Relaxed structures from a DFT study of Se on N's site at the perfect basal screw dislocation in GaN (P63mc)

They can include metastable forms and reference structures, such as a clean host or a free molecule. Learned potentials proposed many of the starting structures, and made any amorphous part.

The defect in the dipole's cell (Ga288N287Se), relaxed in r2SCAN:
576
Lattice="16.6421 -15.5336 1.5917 16.5744 15.5336 -1.592 0 0 12.7345" pbc="T T T"
N 23.26 7.481 -0.662
Ga 10.367 8.074 -0.63
Ga 23.243 5.55 -0.54
N 12.207 7.446 -0.475
Ga 21.418 8.111 -0.503
N 21.432 10.057 -0.489
Ga 12.213 10.659 -0.493
N 21.414 4.887 -0.385
Ga 12.219 5.496 -0.416
N 17.738 7.46 -0.401
Ga 15.897 8.09 -0.397
N 15.903 10.04 -0.404
Ga 17.741 10.681 -0.396
N 15.901 4.864 -0.309
Ga 17.734 5.511 -0.314
N 17.74 12.631 -0.324
Ga 15.903 13.262 -0.302
N 12.203 2.263 -0.181
Ga 21.328 2.939 -0.185
N 17.712 2.275 -0.12
Ga 15.881 2.915 -0.138
N 15.923 -0.317 0.141
Ga 17.749 0.328 0.119
N 21.435 -0.32 0.213
Ga 12.238 0.319 0.183
N 3.866 2.275 0.204
Ga 29.806 2.916 0.216
N 17.765 -2.903 0.326
Ga 15.926 -2.265 0.302
Ga 23.241 0.336 0.302
N 12.244 -2.915 0.392
Ga 21.453 -2.274 0.42
N 10.428 -0.322 0.379
N 25.991 2.249 0.431
Ga 10.412 -2.263 0.535
N 23.293 -2.895 0.623
Ga 7.612 2.901 0.557
N 7.613 4.851 0.608
N 10.403 -5.497 0.657
Ga 23.305 -4.854 0.651
Ga 26.037 5.533 0.673
N 27.015 -5.508 0.933
Ga 6.7 -4.841 0.944
N 9.43 7.438 0.947
Ga 24.197 8.114 0.907
N 6.691 -2.889 0.967
Ga 27.024 -2.281 1.043
N 24.214 4.874 1.012
Ga 9.443 5.485 0.963
Ga 24.207 2.923 1.111
N 20.497 7.47 1.104
Ga 13.135 8.082 1.123
N 13.141 10.031 1.104
Ga 20.504 10.687 1.12
N 28.856 -2.925 1.192
Ga 4.856 -2.267 1.176
N 27.04 -0.332 1.175
N 9.393 2.248 1.244
N 13.146 4.858 1.2
Ga 20.486 5.526 1.211
N 14.976 7.452 1.195
Ga 18.656 8.1 1.185
N 18.665 10.048 1.188
Ga 14.978 10.671 1.188
Ga 6.648 0.352 1.315
N 18.656 4.874 1.285
Ga 14.979 5.502 1.269
N 14.979 12.621 1.272
Ga 18.664 13.269 1.276
N 4.84 -0.317 1.389
N 32.545 -0.322 1.446
Ga 28.853 0.314 1.393
N 20.439 2.274 1.43
Ga 13.131 2.911 1.402
Ga 1.157 0.327 1.475
N 14.963 2.271 1.469
Ga 18.62 2.924 1.456
N 15.037 -13.27 1.727
Ga 18.689 -12.612 1.746
N 18.676 -0.318 1.737
Ga 14.995 0.323 1.716
N 13.173 -0.321 1.791
Ga 20.497 0.334 1.759
N 28.821 2.266 1.77
Ga 4.801 2.925 1.835
N 18.701 -10.661 1.908
Ga 15.03 -10.022 1.921
N 15.007 -2.906 1.909
Ga 18.686 -2.268 1.91
N 13.192 -10.669 1.988
Ga 20.538 -10.022 1.995
N 15.011 -8.075 1.993
Ga 18.696 -7.438 2.006
N 18.696 -5.488 1.998
Ga 15.01 -4.853 1.994
N 20.525 -2.904 2.011
Ga 13.168 -2.268 1.957
N 24.287 -0.311 2.016
Ga 9.444 0.321 1.962
N 6.593 2.243 2.022
Ga 26.995 2.92 1.998
N 20.534 -8.073 2.092
Ga 13.174 -7.433 2.066
N 13.172 -5.49 2.079
Ga 20.536 -4.857 2.07
N 9.458 -8.064 2.249
N 9.464 -2.901 2.168
Ga 24.244 -2.263 2.223
N 27.001 4.864 2.199
Ga 6.665 5.485 2.189
Ga 24.235 -7.455 2.296
N 24.242 -5.497 2.262
Ga 9.473 -4.848 2.263
N 7.633 -5.474 2.519
Ga 26.079 -4.866 2.508
Ga 7.641 -2.252 2.549
N 23.265 7.455 2.515
Ga 10.366 8.074 2.55
N 26.069 -2.912 2.59
N 10.388 4.849 2.595
Ga 23.263 5.504 2.618
N 12.207 7.446 2.706
Ga 21.427 8.102 2.681
N 21.435 10.052 2.695
Ga 12.213 10.661 2.688
N 3.925 -2.897 2.769
Ga 29.785 -2.278 2.809
N 7.687 -0.31 2.758
Ga 26.053 0.315 2.77
N 23.192 2.248 2.795
Ga 10.375 2.906 2.834
N 21.425 4.88 2.794
Ga 12.218 5.496 2.767
N 17.737 7.459 2.783
Ga 15.897 8.09 2.786
N 15.903 10.04 2.779
Ga 17.741 10.681 2.788
N 15.901 4.864 2.875
Ga 17.734 5.511 2.871
N 17.74 12.631 2.859
Ga 15.904 13.263 2.877
N 2.084 -0.316 3.042
N 29.793 -0.326 2.965
Ga 3.908 0.34 3.029
N 12.201 2.263 3.002
Ga 15.881 2.915 3.047
Ga 21.392 2.929 2.968
Ga 31.62 0.319 3.052
N 17.711 2.274 3.065
N 17.775 -13.261 3.319
Ga 15.954 -12.616 3.33
N 15.922 -0.318 3.325
Ga 17.748 0.327 3.304
N 21.443 -0.321 3.393
Ga 12.238 0.319 3.367
N 3.871 2.275 3.389
Ga 29.77 2.916 3.363
N 15.948 -10.667 3.497
Ga 17.783 -10.022 3.507
N 17.765 -2.903 3.509
Ga 15.926 -2.266 3.485
Ga 23.25 0.346 3.466
N 25.989 2.241 3.529
N 21.465 -10.658 3.588
Ga 12.262 -10.022 3.606
N 17.774 -8.074 3.592
Ga 15.936 -7.437 3.584
N 15.933 -5.49 3.587
Ga 17.771 -4.853 3.582
N 12.245 -2.912 3.576
Ga 21.457 -2.275 3.601
N 10.428 -0.321 3.563
N 12.242 -8.075 3.661
Ga 21.466 -7.446 3.698
N 21.468 -5.492 3.677
Ga 12.246 -4.855 3.676
Ga 10.412 -2.263 3.719
Ga 7.611 2.902 3.742
Ga 10.403 -7.432 3.823
N 10.406 -5.487 3.844
Ga 23.306 -4.856 3.83
N 23.296 -2.899 3.802
N 7.613 4.853 3.792
Ga 26.05 5.51 3.828
N 23.301 -8.095 3.866
N 27.016 -5.508 4.109
Ga 6.699 -4.836 4.132
Ga 9.443 5.486 4.147
N 9.431 7.44 4.13
Ga 24.2 8.099 4.083
N 6.691 -2.885 4.153
Ga 27.024 -2.279 4.213
N 24.224 4.857 4.192
N 27.047 -0.332 4.345
Ga 24.214 2.906 4.258
N 20.499 7.463 4.286
Ga 13.135 8.08 4.304
N 13.143 10.028 4.283
Ga 20.504 10.685 4.303
N 28.857 -2.923 4.373
Ga 4.855 -2.265 4.361
N 9.392 2.249 4.428
N 13.144 4.859 4.383
Ga 20.495 5.516 4.387
N 14.975 7.452 4.378
Ga 18.659 8.098 4.367
N 18.665 10.047 4.372
Ga 14.98 10.671 4.371
Ga 6.647 0.353 4.5
N 18.661 4.872 4.467
Ga 14.978 5.502 4.452
N 14.984 12.621 4.453
Ga 18.662 13.269 4.46
N 4.839 -0.316 4.575
N 32.547 -0.321 4.625
Ga 28.86 0.31 4.567
N 20.465 2.273 4.592
Ga 13.128 2.912 4.585
Ga 18.638 2.921 4.63
Ga 1.16 0.327 4.657
N 14.959 2.27 4.65
N 15.021 -13.265 4.898
Ga 18.696 -12.611 4.931
N 18.681 -0.317 4.919
Ga 14.995 0.323 4.899
Ga 20.504 0.335 4.937
N 28.833 2.26 4.936
N 13.172 -0.32 4.975
Ga 4.799 2.925 5.022
N 18.704 -10.661 5.092
Ga 15.027 -10.025 5.101
N 15.007 -2.907 5.093
Ga 13.169 -2.267 5.141
Ga 18.688 -2.268 5.092
Ga 9.444 0.322 5.146
Ga 27.008 2.917 5.057
N 13.192 -10.671 5.167
Ga 20.54 -10.022 5.179
N 15.012 -8.077 5.175
Ga 13.174 -7.438 5.245
Ga 18.697 -7.438 5.19
N 18.696 -5.489 5.182
Ga 15.01 -4.854 5.178
N 20.525 -2.906 5.191
N 24.294 -0.319 5.194
N 6.593 2.244 5.208
N 20.535 -8.074 5.275
N 13.173 -5.493 5.261
Ga 20.536 -4.859 5.252
N 9.464 -8.078 5.426
N 24.24 -5.507 5.441
Ga 9.471 -4.845 5.448
N 9.462 -2.899 5.353
Ga 24.245 -2.271 5.4
N 27.009 4.857 5.365
Ga 6.665 5.485 5.374
Ga 24.235 -7.461 5.478
N 7.634 -5.484 5.701
Ga 26.077 -4.879 5.682
Ga 7.64 -2.249 5.734
N 23.266 7.448 5.695
Ga 10.365 8.076 5.735
N 26.067 -2.929 5.756
N 10.387 4.85 5.78
Ga 23.266 5.496 5.789
N 7.687 -0.308 5.943
Ga 26.061 0.314 5.922
N 12.207 7.448 5.89
Ga 21.428 8.098 5.862
N 21.436 10.048 5.878
Ga 12.221 10.648 5.872
N 3.923 -2.899 5.952
Ga 29.792 -2.282 5.987
N 23.198 2.24 5.981
Ga 10.375 2.907 6.018
N 21.428 4.875 5.977
Ga 12.217 5.497 5.95
Ga 17.733 5.51 6.049
N 17.737 7.459 5.965
Ga 15.897 8.09 5.969
N 15.902 10.04 5.963
Ga 17.74 10.681 5.971
N 17.738 12.631 6.043
N 29.801 -0.33 6.142
Ga 21.394 2.924 6.143
N 15.9 4.864 6.056
Ga 15.901 13.263 6.064
N 2.08 -0.315 6.228
Ga 3.905 0.341 6.214
Ga 31.627 0.316 6.232
N 12.201 2.264 6.187
N 17.709 2.271 6.235
Ga 15.881 2.915 6.225
N 17.776 -13.261 6.497
Ga 15.955 -12.616 6.499
N 15.924 -0.318 6.508
Ga 17.75 0.326 6.485
Ga 29.809 2.917 6.512
N 21.444 -0.327 6.575
Ga 12.237 0.319 6.551
Ga 23.249 0.337 6.635
N 26.012 2.249 6.622
N 3.864 2.275 6.574
N 15.949 -10.667 6.676
Ga 17.784 -10.023 6.689
N 17.766 -2.904 6.692
Ga 15.927 -2.266 6.669
N 10.428 -0.321 6.747
N 21.465 -10.657 6.773
Ga 12.265 -10.022 6.781
N 12.243 -8.075 6.844
N 17.774 -8.074 6.775
Ga 15.936 -7.438 6.766
N 15.934 -5.49 6.771
Ga 17.772 -4.853 6.765
N 12.245 -2.912 6.759
Ga 21.454 -2.281 6.782
Ga 21.463 -7.45 6.882
N 21.463 -5.498 6.861
Ga 12.246 -4.856 6.857
Ga 10.412 -2.263 6.904
Ga 7.611 2.902 6.926
Ga 10.404 -7.433 6.998
N 10.406 -5.488 7.025
Ga 23.302 -4.873 7.008
N 23.288 -2.921 6.971
N 7.613 4.852 6.976
Ga 26.046 5.53 6.987
N 23.302 -8.093 7.052
N 27.014 -5.502 7.296
Ga 6.699 -4.839 7.313
N 6.691 -2.888 7.336
Ga 9.443 5.487 7.331
N 9.431 7.441 7.314
Ga 24.196 8.102 7.261
Ga 27.039 -2.339 7.363
Ga 24.222 2.917 7.43
N 24.227 4.862 7.377
Ga 4.855 -2.266 7.544
N 27.073 -0.389 7.469
N 20.497 7.464 7.467
Ga 13.137 8.076 7.489
Ga 18.657 8.098 7.549
N 13.144 10.023 7.47
Ga 20.504 10.684 7.485
N 28.872 -2.938 7.554
N 9.392 2.249 7.612
N 13.145 4.859 7.567
N 18.655 4.871 7.647
Ga 14.979 5.5 7.635
Ga 20.488 5.518 7.563
N 14.977 7.45 7.562
N 18.664 10.047 7.555
Ga 14.98 10.671 7.556
N 14.978 12.622 7.639
Ga 18.661 13.269 7.643
Ga 28.872 0.297 7.742
Ga 6.646 0.352 7.684
N 4.839 -0.317 7.758
N 32.538 -0.319 7.816
Ga 1.153 0.328 7.844
N 14.963 2.27 7.833
N 20.435 2.263 7.751
Ga 13.13 2.912 7.768
Ga 18.619 2.921 7.803
Ga 27.155 3.002 7.991
N 15.042 -13.269 8.072
Ga 18.687 -12.612 8.117
N 18.679 -0.32 8.102
Ga 14.996 0.322 8.082
Ga 20.503 0.327 8.118
N 28.889 2.25 8.091
N 13.173 -0.321 8.158
Ga 4.798 2.925 8.205
N 13.197 -10.672 8.343
N 18.7 -10.662 8.277
Ga 15.032 -10.023 8.281
N 15.008 -2.906 8.276
Ga 13.169 -2.268 8.325
Ga 18.688 -2.27 8.277
Ga 9.444 0.322 8.33
Ga 20.537 -10.024 8.364
N 15.013 -8.076 8.358
Ga 13.176 -7.433 8.425
Ga 18.696 -7.439 8.374
N 13.173 -5.49 8.443
N 18.696 -5.489 8.366
Ga 15.011 -4.853 8.362
Ga 20.536 -4.86 8.437
N 20.528 -2.907 8.377
N 24.256 -0.375 8.378
N 6.592 2.243 8.391
N 20.533 -8.076 8.46
N 9.463 -2.903 8.537
N 27.029 4.878 8.509
N 9.461 -8.068 8.603
N 24.24 -5.496 8.631
Ga 9.472 -4.85 8.632
Ga 24.208 -2.323 8.581
Ga 6.664 5.486 8.558
Ga 24.235 -7.456 8.664
N 7.633 -5.483 8.883
Ga 26.08 -4.871 8.875
N 26.074 -2.902 8.949
Ga 7.641 -2.252 8.917
N 23.262 7.457 8.874
Ga 10.365 8.076 8.92
N 10.388 4.85 8.963
Ga 23.248 5.512 8.964
Ga 21.424 8.102 9.044
N 3.923 -2.899 9.135
N 7.687 -0.31 9.126
Ga 26.07 -0.052 9.051
Ga 12.218 5.497 9.135
N 12.207 7.448 9.075
N 17.737 7.459 9.149
N 15.902 10.04 9.147
N 21.434 10.051 9.062
Ga 12.222 10.644 9.059
Ga 29.784 -2.284 9.178
N 23.12 2.24 9.177
Ga 10.376 2.907 9.201
N 15.901 4.863 9.241
N 21.412 4.876 9.156
Ga 17.734 5.51 9.234
Ga 15.897 8.09 9.153
Ga 17.74 10.681 9.155
N 17.737 12.631 9.227
Ga 15.9 13.263 9.247
N 29.779 -0.326 9.338
Ga 21.324 2.923 9.307
N 2.08 -0.315 9.41
Ga 3.905 0.34 9.397
Ga 31.61 0.321 9.423
N 12.202 2.263 9.37
N 17.714 2.273 9.424
Ga 15.882 2.914 9.411
N 17.763 -13.26 9.686
Ga 15.936 -12.618 9.695
N 15.924 -0.317 9.691
Ga 12.238 0.319 9.734
Ga 17.751 0.326 9.668
Ga 29.747 2.921 9.748
N 21.44 -0.326 9.762
Ga 23.252 0.341 9.832
N 3.864 2.275 9.756
N 15.942 -10.669 9.863
Ga 17.78 -10.024 9.874
Ga 17.772 -4.853 9.95
N 12.245 -2.915 9.943
N 17.766 -2.904 9.877
Ga 15.927 -2.265 9.852
N 10.428 -0.322 9.931
Se 25.952 2.229 9.886
N 21.464 -10.658 9.957
Ga 12.284 -10.001 9.961
N 12.249 -8.064 10.027
N 17.772 -8.075 9.959
Ga 15.935 -7.438 9.951
N 15.933 -5.49 9.955
N 21.465 -5.495 10.046
Ga 12.244 -4.859 10.041
Ga 21.451 -2.276 9.973
Ga 21.463 -7.448 10.066
Ga 10.412 -2.264 10.087
Ga 7.611 2.902 10.109
N 23.301 -8.093 10.235
Ga 10.401 -7.446 10.187
N 10.404 -5.497 10.211
Ga 23.303 -4.866 10.207
N 23.29 -2.91 10.182
N 7.613 4.852 10.16
Ga 26.046 5.466 10.189
Ga 24.201 8.09 10.446
N 27.013 -5.501 10.483
Ga 6.7 -4.842 10.497
N 6.691 -2.89 10.519
Ga 9.443 5.486 10.514
N 9.431 7.44 10.498
Ga 27.044 -2.342 10.62
N 24.17 4.906 10.579
N 28.876 -2.945 10.746
Ga 4.856 -2.267 10.727
N 27.047 -0.4 10.736
N 14.977 7.451 10.746
N 20.498 7.467 10.653
Ga 13.136 8.078 10.676
Ga 18.657 8.098 10.733
N 13.143 10.025 10.659
N 18.664 10.047 10.738
Ga 14.98 10.67 10.741
Ga 20.503 10.688 10.668
N 9.392 2.249 10.795
Ga 23.845 3.021 10.761
N 13.146 4.859 10.75
N 18.656 4.873 10.834
Ga 14.98 5.501 10.819
Ga 20.488 5.521 10.752
N 14.982 12.621 10.824
Ga 18.661 13.269 10.826
N 4.839 -0.318 10.94
Ga 6.647 0.352 10.866
N 32.538 -0.319 10.996
Ga 1.153 0.328 11.026
Ga 28.846 0.302 10.951
N 14.964 2.27 11.018
N 20.446 2.278 10.969
Ga 13.131 2.912 10.952
Ga 18.621 2.923 10.999
N 15.001 -13.262 11.271
Ga 18.687 -12.612 11.299
N 13.173 -0.322 11.341
N 18.679 -0.316 11.287
Ga 14.996 0.322 11.266
Ga 20.501 0.336 11.304
N 28.85 2.262 11.36
Ga 4.799 2.925 11.387
N 13.181 -10.668 11.537
N 18.7 -10.662 11.46
Ga 15.025 -10.027 11.47
Ga 20.537 -10.023 11.547
N 15.011 -8.078 11.543
Ga 15.011 -4.852 11.545
N 15.008 -2.905 11.459
Ga 13.168 -2.269 11.508
Ga 18.686 -2.267 11.461
Ga 9.444 0.322 11.513
N 20.534 -8.074 11.644
Ga 13.177 -7.429 11.612
Ga 18.696 -7.439 11.558
N 13.173 -5.487 11.628
N 18.695 -5.489 11.55
Ga 20.535 -4.858 11.622
N 20.524 -2.905 11.564
N 24.28 -0.305 11.579
N 6.592 2.243 11.573
N 9.463 -2.903 11.72
Ga 6.664 5.485 11.741
N 9.463 -8.11 11.789
Ga 24.234 -7.459 11.849
N 24.238 -5.504 11.817
Ga 9.472 -4.85 11.814
Ga 24.242 -2.264 11.778
Ga 27.121 3.013 11.796
N 27.009 4.917 11.777
N 7.635 -5.491 12.066
Ga 26.075 -4.88 12.068
Ga 7.641 -2.251 12.1
N 10.388 4.849 12.146
N 26.062 -2.928 12.156
N 3.923 -2.897 12.318
N 7.687 -0.309 12.309
Ga 26.047 0.297 12.335
Ga 29.789 -2.282 12.366
N 23.129 2.263 12.416
Ga 10.377 2.906 12.384
N 29.789 -0.33 12.523
N 2.08 -0.315 12.592
Ga 3.906 0.34 12.579
Ga 31.618 0.315 12.607
N 17.764 -13.26 12.867
Ga 15.939 -12.618 12.874
N 15.942 -10.669 13.047
N 21.464 -10.658 13.14
Ga 17.78 -10.024 13.058
N 17.772 -8.075 13.143
Ga 15.935 -7.438 13.135
N 15.933 -5.49 13.138
Ga 17.771 -4.853 13.133
Ga 12.282 -9.998 13.158
N 12.247 -8.062 13.212
Ga 21.465 -7.445 13.25
N 21.467 -5.491 13.229
Ga 12.243 -4.859 13.226
N 23.301 -8.094 13.42
Ga 10.397 -7.447 13.367
